Relaxed structures: Fm-3m K2SnCl6(111) on P-3m1 La2O2S(0001)

1 cell of K2SnCl6(111) on 3 of La2O2S(0001), with [1-10] along [1-100]; the film is strained by +0.2% and +0.2% in the plane and +0.1% along its normal. The learned potential PET-MAD placed the film on the substrate, for up to three pairs of terminations. DFT then relaxed up to 6 Å on each side of the interface, with the rest of the substrate held and the rest of the film rigid, and the same atoms of each slab alone.

The interface (24 Cl, 8 K, 18 La, 18 O, 9 S and 4 Sn atoms), relaxed in r2SCAN+rVV10:
81
Lattice="0 7.0017 0 -6.0636 -3.5008 0 0 0 56" pbc="T T F"
O -2.026 -1.17 7.27
O -4.048 2.33 7.27
O -0.005 2.33 7.27
La -4.048 -2.337 7.838
La -2.027 1.164 7.838
La -0.006 4.665 7.838
S -4.047 0 9.806
S -0.005 0.001 9.806
S -2.026 3.501 9.806
La -2.028 -1.17 11.763
La -4.049 2.331 11.763
La -0.007 2.331 11.763
O -4.042 -2.334 12.395
O -2.021 1.167 12.395
O 0 4.668 12.395
O -2.021 -1.167 14.175
O -4.042 2.334 14.175
O 0 2.334 14.175
La -4.042 -2.334 14.81
La -2.021 1.167 14.81
La 0 4.668 14.81
S -4.042 0 16.751
S 0 0 16.751
S -2.021 3.501 16.751
La -2.021 -1.167 18.692
La -4.042 2.334 18.692
La 0 2.334 18.692
O -4.042 -2.334 19.326
O -2.021 1.167 19.326
O 0 4.668 19.326
O -2.021 -1.167 21.107
O -4.042 2.334 21.107
O 0 2.334 21.107
La -4.043 -2.334 21.741
La -2.021 1.167 21.741
La 0 4.668 21.739
S -4.058 0.016 23.689
S -2.001 3.507 23.689
S -0.006 6.982 23.689
La -6.06 -1.187 25.627
La -2.043 -1.16 25.627
La -4.028 2.349 25.628
O -4.043 -2.333 26.096
O -2.022 1.168 26.144
O -0.002 4.669 26.367
Cl -2.833 -0.675 28.771
Cl -0.026 1.395 28.771
Cl -3.22 2.79 28.774
K -0.005 4.672 29.042
Sn -4.049 -2.33 30.087
Cl -4.841 -0.522 31.547
Cl -5.217 3.083 31.549
Cl -2.088 4.456 31.548
K -2.028 1.173 31.602
K -4.049 -2.327 34.419
Cl -1.035 -0.551 34.438
Cl -4.018 1.176 34.437
Cl -1.03 2.896 34.438
Sn -2.028 1.174 35.845
Cl -3.027 -0.549 37.251
Cl -0.038 1.17 37.252
Cl -3.021 2.899 37.252
K -0.007 4.675 37.271
Cl -5.077 -0.551 40.146
K -2.028 1.174 40.127
Cl -5.072 2.896 40.147
Cl -1.997 4.677 40.145
Sn -0.007 4.675 41.553
K -4.05 -2.327 42.979
Cl -4.08 1.17 42.96
Cl -1.006 2.952 42.959
Cl -1 6.4 42.96
Cl -6.019 -2.318 45.842
Cl -3.053 -0.622 45.844
Cl -3.068 2.962 45.842
K -0.005 4.679 45.797
Sn -4.049 -2.328 47.3
K -2.03 1.177 48.338
Cl -5.045 -0.576 48.656
Cl -5.069 2.94 48.662
Cl -2.038 4.666 48.665

The strained slab of Fm-3m K2SnCl6(111) alone (24 Cl, 8 K and 4 Sn atoms), relaxed in r2SCAN+rVV10:
36
Lattice="0 7.0017 0 -6.0636 -3.5008 0 0 0 33.6" pbc="T T F"
Cl -6.059 -2.049 6.83
Cl -2.822 -0.711 6.837
Cl -3.284 2.817 6.825
K -0.015 4.68 7.171
Sn -4.055 -2.32 8.178
Cl -4.841 -0.512 9.646
Cl -5.234 3.096 9.638
Cl -2.098 4.452 9.643
K -2.04 1.18 9.704
K -4.055 -2.317 12.528
Cl -1.04 -0.541 12.547
Cl -4.024 1.186 12.546
Cl -1.036 2.906 12.548
Sn -2.034 1.184 13.954
Cl -3.033 -0.539 15.36
Cl -0.043 1.18 15.361
Cl -3.027 2.909 15.361
K -0.013 4.685 15.38
K -2.034 1.184 18.236
Cl -5.083 -0.541 18.255
Cl -5.078 2.906 18.256
Cl -2.003 4.687 18.255
Sn -0.013 4.684 19.662
K -4.055 -2.317 21.089
Cl -4.086 1.18 21.069
Cl -1.012 2.962 21.068
Cl -1.005 6.41 21.069
K -0.01 4.689 23.906
Cl -6.025 -2.308 23.952
Cl -3.059 -0.612 23.953
Cl -3.074 2.972 23.952
Sn -4.055 -2.318 25.41
K -2.036 1.187 26.448
Cl -5.051 -0.566 26.765
Cl -5.075 2.95 26.771
Cl -2.044 4.676 26.774
